Relaxed structures: amorphous Si75Ge20La5 oxide

A learned potential made each cell by melting and quenching, and DFT then relaxed it at 0 K.

A cell of the glass, with its volume free (Ge7La2O67Si25), relaxed in r2SCAN+rVV10:
101
Lattice="11.5334 0 0 0 11.5334 0 0 0 11.5334" pbc="T T T"
O 5.055 4.128 0
Ge 5.569 8.228 0.236
O 7.767 2.099 0.443
O 10.23 9.974 0.44
Si 6.13 5.251 0.627
O 1.096 0.663 1.048
O 0.309 3.305 1.093
Si 1.813 10.759 1.114
O 10.167 1.24 1.23
O 0.054 6.721 1.5
Si 0.109 1.823 1.613
Si 8.711 1.768 1.703
O 4.758 5.706 1.745
O 5.175 8.44 1.933
O 3.223 10.951 1.853
O 7.189 5.32 1.973
O 0.916 9.686 1.958
Ge 10.718 9.813 2.095
O 9.083 3.228 2.405
O 7.955 0.755 2.669
La 11.388 4.82 2.719
Ge 4.758 6.974 2.891
O 9.847 8.501 2.857
Ge 7.768 4.192 3.131
O 10.442 11.112 3.242
O 0.227 2.03 3.276
Si 3.364 11.246 3.459
O 3.2 7.406 3.668
O 4.878 11.439 3.844
O 2.554 1.055 3.901
O 6.649 3.212 3.968
O 1.734 4.729 3.996
O 2.533 10.02 4.185
O 8.957 4.923 4.321
O 5.85 6.688 4.251
La 6.665 1.011 4.407
Si 1.165 1.548 4.531
Ge 9.729 8.339 4.591
Si 3.088 8.619 4.731
Si 10.494 11.279 4.844
O 8.151 7.773 4.961
O 10.915 7.133 5.055
O 4.623 8.955 5.119
O 0.411 0.302 5.285
O 9.44 0.896 5.377
Si 1.767 4.321 5.527
Si 6.844 6.953 5.477
O 10.075 9.829 5.481
O 1.345 2.731 5.618
Si 8.599 4.759 5.923
O 7.189 5.508 6.142
O 2.298 8.267 6.162
O 8.572 3.191 6.336
O 0.625 5.216 6.291
O 6.175 10.574 6.379
O 3.086 4.548 6.485
Si 11.06 6.341 6.481
Si 5.361 9.166 6.511
O 6.289 7.873 6.706
Si 9.059 1.709 6.752
O 9.683 5.563 6.819
O 7.745 0.875 7.211
O 11.354 7.46 7.633
Si 2.999 8.195 7.63
O 4.22 9.26 7.683
Si 6.593 11.4 7.713
O 10.19 1.733 7.87
O 3.574 6.739 7.91
Si 3.182 5.157 7.99
O 5.369 0.778 8.232
O 1.735 5.145 8.714
O 6.948 10.261 8.796
O 4.226 4.409 8.967
Ge 11.526 8.449 9.019
O 1.978 8.626 8.97
O 10.725 9.979 9.054
Si 10.524 2.199 9.41
O 0.294 3.124 9.404
Si 5.511 1.411 9.742
O 6.723 2.477 9.652
O 9.258 3 9.994
Si 1.168 4.325 10.004
O 10.98 0.859 10.21
O 4.137 2.08 10.19
Si 4.001 3.687 10.436
Si 7.035 10.601 10.409
Ge 10.164 10.9 10.511
O 8.486 11.306 10.475
O 11.149 7.803 10.555
Si 2.639 8.696 10.643
O 5.888 0.167 10.719
Si 7.793 3.118 10.713
O 4.228 8.683 10.659
O 0.267 5.365 10.814
O 2.46 3.9 10.868
O 7.425 4.589 11.176
O 2.006 10.091 11.157
O 6.135 6.679 11.312
O 2.025 7.371 11.306
O 6.866 9.325 11.346
Si 0.487 6.793 11.524

A cell of the glass, with its volume free (Ge6La2O65Si25), relaxed in r2SCAN+rVV10:
98
Lattice="11.2351 0 0 0 11.2351 0 0 0 11.2351" pbc="T T T"
O 0.399 1.587 0.133
O 6.622 0.519 0.297
Ge 10.133 2.425 0.312
La 0.4 7.454 0.336
Si 3.883 5.72 0.441
O 7.221 6.882 0.611
Si 1.615 0.811 0.873
Si 6.613 10.296 0.95
O 2.713 1.971 1.242
Si 6.258 3.867 1.347
O 5.087 4.963 1.259
O 2.783 6.339 1.443
O 9.84 6.536 1.485
O 8.095 9.992 1.576
Ge 8.236 6.186 1.934
O 9.929 2.263 2.028
O 7.56 4.548 2.042
O 5.507 10.379 2.113
O 1.106 11.14 2.117
O 5.567 2.609 2.166
Ge 3.856 2.393 2.474
O 0.678 4.401 2.529
O 1.022 8.408 2.483
Si 0.626 9.879 3.033
Ge 11.023 3.059 3.125
Si 8.665 10.247 3.066
O 10.234 9.922 3.166
O 3.418 3.86 3.378
La 1.703 6.182 3.388
O 8.423 0.545 3.593
O 3.768 1.043 3.563
Ge 4.931 10.981 3.611
O 8.131 6.668 3.695
O 7.683 9.386 4.08
O 4.006 9.626 4.121
O 0.862 2.054 4.183
O 9.82 3.63 4.262
O 1.346 10.075 4.495
O 6.062 0.261 4.803
Si 3.87 3.959 4.947
Si 7.613 0.701 4.988
O 10.398 6.085 5.04
Si 8.914 6.803 5.107
Si 2.74 9.549 5.111
O 5.448 3.795 5.161
O 2.651 7.914 5.236
O 3.363 5.471 5.29
Si 10.463 4.501 5.437
O 7.613 2.229 5.486
Si 1.401 2.648 5.604
O 0.81 4.202 5.64
O 3.005 2.855 5.745
O 9.206 8.291 5.702
Si 7.946 9.317 5.71
O 8.227 10.878 6.098
Si 6.382 2.98 6.211
O 8.105 6.095 6.362
Ge 3.261 6.793 6.457
O 3.129 10.294 6.484
O 9.643 4.104 6.744
O 6.802 8.667 6.652
O 0.922 1.845 6.899
O 5.439 1.902 6.926
O 4.852 6.944 7.128
O 6.984 3.983 7.32
Si 8.339 4.841 7.367
O 1.799 6.879 7.385
Si 5.822 8.088 7.818
Si 3.595 10.256 8.043
O 4.856 9.287 8.255
O 2.762 4.818 8.36
Si 5.166 1.653 8.49
Si 0.718 1.87 8.516
O 4.082 0.465 8.574
Si 1.667 5.989 8.746
O 10.643 2.79 8.818
O 2.338 9.681 8.847
O 0.533 0.339 8.942
O 8.833 4.933 8.915
O 0.16 5.363 8.874
O 6.618 1.439 9.174
O 4.537 2.979 9.152
O 6.571 7.513 9.152
O 1.964 2.557 9.305
Si 10.283 4.289 9.35
Si 3.126 3.667 9.456
Si 1.248 10.392 9.819
O 1.957 6.79 10.065
O 0.207 9.377 10.461
O 8.836 1.64 10.692
Si 7.219 1.718 10.653
O 4.724 6.859 10.85
Si 6.194 7.561 10.782
O 3.227 4.453 10.857
O 10.259 4.091 10.973
O 2.205 11.071 10.975
O 6.17 9.15 11.145
O 6.737 3.174 11.188

A cell of the glass, with its volume free (Ge7La2O67Si25), relaxed in r2SCAN+rVV10:
101
Lattice="11.4606 0 0 0 11.4606 0 0 0 11.4606" pbc="T T T"
O 7.56 2.893 0.059
Si 1.843 6.493 0.177
Si 1.125 1.054 0.321
Si 11.091 8.634 0.461
O 10.513 4.215 0.803
O 5.525 6.666 1.065
O 9.62 8.369 1.081
O 2.478 1.251 1.206
Si 5.536 8.297 1.206
O 11.375 0.586 1.35
Ge 7.699 1.793 1.401
O 7.05 8.81 1.42
O 2.089 6.731 1.777
O 0.546 9.078 1.754
O 6.78 0.531 1.867
O 9.106 2.366 2.215
Si 8.442 8.547 2.165
Si 10.177 3.602 2.264
O 4.604 8.634 2.481
Si 2.937 0.879 2.703
O 4.062 11.193 2.736
Ge 1.008 7.695 2.755
O 0.062 2.926 2.885
Ge 0.07 1.157 3.03
O 8.388 7.129 2.955
O 9.505 4.72 3.201
O 11.03 6.809 3.176
O 8.652 9.75 3.271
O 3.513 2.213 3.429
O 1.59 0.449 3.528
Si 9.585 6.275 3.627
Ge 4.672 9.884 3.702
O 10.369 0.854 4.297
O 1.663 8.128 4.259
O 6.251 9.595 4.442
Si 7.802 10.03 4.635
Si 4.256 2.195 4.847
O 5.312 0.934 4.867
O 5.157 3.545 4.968
O 3.582 9.67 5.057
O 9.33 6.394 5.22
O 7.754 0.082 5.251
O 4.026 7.101 5.28
Si 2.878 8.209 5.307
O 7.498 4.684 5.726
O 8.506 9.124 5.818
Si 10.746 0.771 5.883
Si 6.498 0.832 5.959
O 0.733 1.435 6.09
O 3.307 1.964 6.128
Si 6.218 3.789 6.18
O 10.646 10.653 6.224
Si 8.618 5.619 6.419
O 6.877 2.325 6.485
O 10.99 8.132 6.466
Si 9.877 9.304 6.665
O 2.2 8.067 6.805
O 9.749 1.524 6.94
Si 1.984 1.694 7.092
La 5.239 6.997 7.122
O 5.893 0.116 7.295
O 9.776 4.972 7.35
O 5.42 4.523 7.376
O 7.706 6.533 7.492
Si 0.763 8.026 7.539
O 2.155 0.307 7.95
O 1.967 2.96 8.062
O 0.523 6.617 8.347
O 9.626 9.319 8.287
O 8.149 0.065 8.493
Si 9.465 1.009 8.453
O 5.129 8.628 8.522
O 0.707 9.281 8.574
Si 6.574 0.306 8.759
Ge 10.581 5.659 8.759
O 10.71 0.131 8.983
La 4.022 3.229 9.048
Ge 7.674 6 9.238
Si 10.838 9.987 9.189
O 6.481 1.873 9.306
O 7.561 4.269 9.262
Si 2.675 0.076 9.486
O 9.128 2.201 9.495
O 11.054 4.297 9.678
O 9.294 6.489 9.714
O 3.35 10.085 9.656
O 3.725 1.223 9.845
O 6.129 6.569 9.799
Si 4.86 9.553 9.799
O 5.969 10.758 9.822
Si 7.688 2.815 9.908
O 1.431 0.043 10.571
O 3.22 6.764 10.789
O 10.769 9.688 10.76
O 4.713 4.363 10.875
O 0.71 2.467 11.134
Si 0.203 3.977 11.131
Ge 4.862 6.034 11.054
O 0.488 7.378 11.266
O 4.999 8.872 11.265
O 1.472 4.942 11.385

A cell of the glass, with its volume free (Ge7La2O67Si25), relaxed in r2SCAN+rVV10:
101
Lattice="11.5687 0 0 0 11.5687 0 0 0 11.5687" pbc="T T T"
Ge 4.264 7.239 0.288
O 8.822 11.124 0.518
Si 1.97 1.942 0.617
O 4.016 5.591 0.692
O 2.6 3.409 0.756
O 3.072 0.846 0.929
O 1.942 10.074 0.951
Si 6.332 4.167 1.518
Ge 10.891 2.807 1.59
Si 3.467 4.433 1.65
O 0.747 1.738 1.74
O 5.008 8.01 1.655
Si 2.926 11.057 1.828
O 7.084 9.664 1.889
O 4.47 10.569 1.921
O 7.504 3.14 1.974
Si 8.256 10.779 1.993
O 4.867 3.738 2.136
O 11.475 4.362 2.082
O 6.794 5.638 2.121
Si 5.509 9.403 2.288
O 7.575 0.47 2.741
O 9.915 2.037 2.842
O 9.617 10.373 2.839
O 2.467 4.907 2.862
Ge 8.147 2.056 3.137
O 2.197 11.327 3.22
Si 0.934 4.527 3.356
Si 7.225 5.817 3.712
O 10.195 7.967 3.695
O 8.845 5.52 3.833
O 5.51 9.304 3.897
Si 9.615 9.397 4.138
La 0.559 0.818 4.164
O 1.074 3.171 4.224
O 0.249 5.729 4.214
O 6.351 4.667 4.408
Ge 10.232 6.395 4.457
O 6.875 7.197 4.499
O 8.108 9.423 4.656
O 7.897 2.365 4.811
Si 6.654 8.764 4.885
O 10.532 10.062 5.332
Ge 6.62 3.378 5.552
O 2.003 1.024 5.875
O 5.14 2.653 5.906
La 2.958 3.479 5.936
O 3.027 5.739 6.217
O 10.041 6.692 6.158
O 6.237 9.344 6.335
O 4.034 10.843 6.332
O 7.383 4.208 6.893
Si 2.889 0.256 6.965
Si 10.315 9.987 6.978
Si 5.397 10.466 7.128
O 8.981 9.187 7.428
O 10.249 11.545 7.383
O 6.067 0.363 7.556
O 8.761 2.099 7.553
Si 10.402 6.023 7.597
Ge 3.138 6.682 7.638
O 1.647 3.539 7.72
O 9.857 4.504 7.67
O 2.386 8.272 7.701
O 11.554 9.258 7.677
O 3.663 1.434 7.823
Si 8.513 3.66 7.897
O 0.401 5.928 7.87
O 4.806 7.142 7.874
O 1.986 10.909 7.939
Si 1.469 9.422 8.314
Si 9.587 1.025 8.42
Si 5.141 1.353 8.524
Si 1.301 4.781 8.642
O 5.07 9.812 8.578
O 9.7 6.957 8.712
O 7.197 7.661 8.699
Si 8.697 8.213 8.724
O 5.702 2.775 9.028
O 2.61 5.693 9.044
O 10.78 1.832 9.137
Si 5.817 6.916 9.087
O 5.979 5.332 9.27
O 8.575 0.293 9.445
O 8.053 3.782 9.456
O 4.923 0.533 9.913
Si 6.484 3.944 9.861
O 0.407 4.206 9.901
O 1.356 9.408 9.94
Si 5.098 10.503 10.04
O 8.988 9.104 10.057
Si 11.507 2.704 10.264
O 5.336 7.498 10.526
Ge 8.208 10.578 10.556
O 1.232 1.842 10.759
O 3.857 9.902 10.841
O 6.518 10.239 10.768
Si 2.386 9.303 11.172
O 10.411 2.806 11.507
O 6.309 3.993 11.471
O 2.634 7.745 11.526

A cell of the glass, with its volume free (Ge6La2O65Si25), relaxed in r2SCAN+rVV10:
98
Lattice="11.6153 0 0 0 11.6153 0 0 0 11.6153" pbc="T T T"
O 8.828 3.271 0.007
O 8.636 5.894 0.107
O 9.027 9.046 0.46
O 1.919 6.589 0.59
Si 10.646 9.005 0.577
O 1.386 3.025 0.684
Si 8.998 4.566 0.965
O 4.393 1.676 1.257
O 11.127 10.365 1.256
O 10.556 4.798 1.47
O 11.256 7.789 1.478
Si 1.172 7.349 1.782
O 11.292 1.162 2.173
Ge 0.944 2.316 2.203
O 2.111 8.582 2.227
O 3.418 11.053 2.172
O 8.12 4.38 2.281
Si 3.726 1 2.544
Si 11.199 11.198 2.665
Si 11.346 5.029 2.848
O 0.962 6.149 2.905
O 2.323 1.663 2.963
Si 2.424 10.006 2.953
O 0.517 3.662 3.278
O 1.031 10.735 3.304
O 7.934 1.89 3.444
Si 7.619 3.436 3.532
O 6.018 3.731 3.587
O 9.989 10.988 3.653
O 4.69 1.415 3.793
O 10.52 5.429 4.155
O 3.478 3.868 4.311
O 3.319 9.664 4.258
Si 4.824 2.976 4.356
La 7.917 11.467 4.54
O 8.306 6.789 4.609
O 8.346 4.121 4.846
Si 9.156 5.493 5.049
O 7.326 9.268 4.954
La 1.914 5.065 5.269
Si 7.403 7.811 5.528
O 5.936 7.048 5.716
O 2.635 0.559 5.777
Ge 3.092 10.457 5.779
O 5.265 2.849 5.933
O 1.653 9.651 6.336
O 6.675 0.463 6.374
O 1.39 6.931 6.387
O 9.717 5.691 6.57
O 4.608 10.377 6.624
O 4.12 5.327 6.754
Si 5.531 6.206 7.012
O 8.075 7.677 7.044
O 2.665 2.933 7.119
Si 2.773 1.268 7.23
Ge 4.343 3.578 7.192
Si 1.804 8.271 7.169
Si 5.504 11.583 7.299
O 6.646 5.059 7.408
O 3.377 8.18 7.56
Si 9.216 6.744 7.708
O 4.297 1.053 7.767
O 1.636 0.596 8.172
O 10.343 7.739 8.293
O 10.249 0.785 8.357
O 5.459 7.092 8.364
O 1.099 8.609 8.596
O 6.109 11.054 8.719
O 5.033 3.624 8.782
Si 6.537 4.277 8.845
Si 4.177 7.898 8.928
O 7.662 3.12 9.011
O 8.815 5.853 9.01
Ge 0.251 0.997 9.14
Si 11.524 7.872 9.371
O 9.014 10.107 9.64
Si 9.672 11.592 9.71
O 0.73 2.529 9.809
O 0.425 6.383 9.81
O 4.589 9.191 9.78
O 3.33 6.947 9.898
O 6.619 5.267 10.145
Si 5.523 10.464 10.099
O 7.666 7.816 10.214
O 2.389 4.47 10.341
Si 7.925 6.231 10.311
O 11.189 11.576 10.417
O 8.546 0.823 10.501
Ge 1.982 6.118 10.549
O 3.291 2.102 10.59
Ge 7.766 2.355 10.584
O 11.205 8.725 10.696
Si 8.125 9.27 10.744
Si 1.952 2.992 10.784
O 4.652 11.567 10.875
O 6.084 2.203 11.042
O 6.762 10.064 11.068
Si 4.637 1.505 11.293
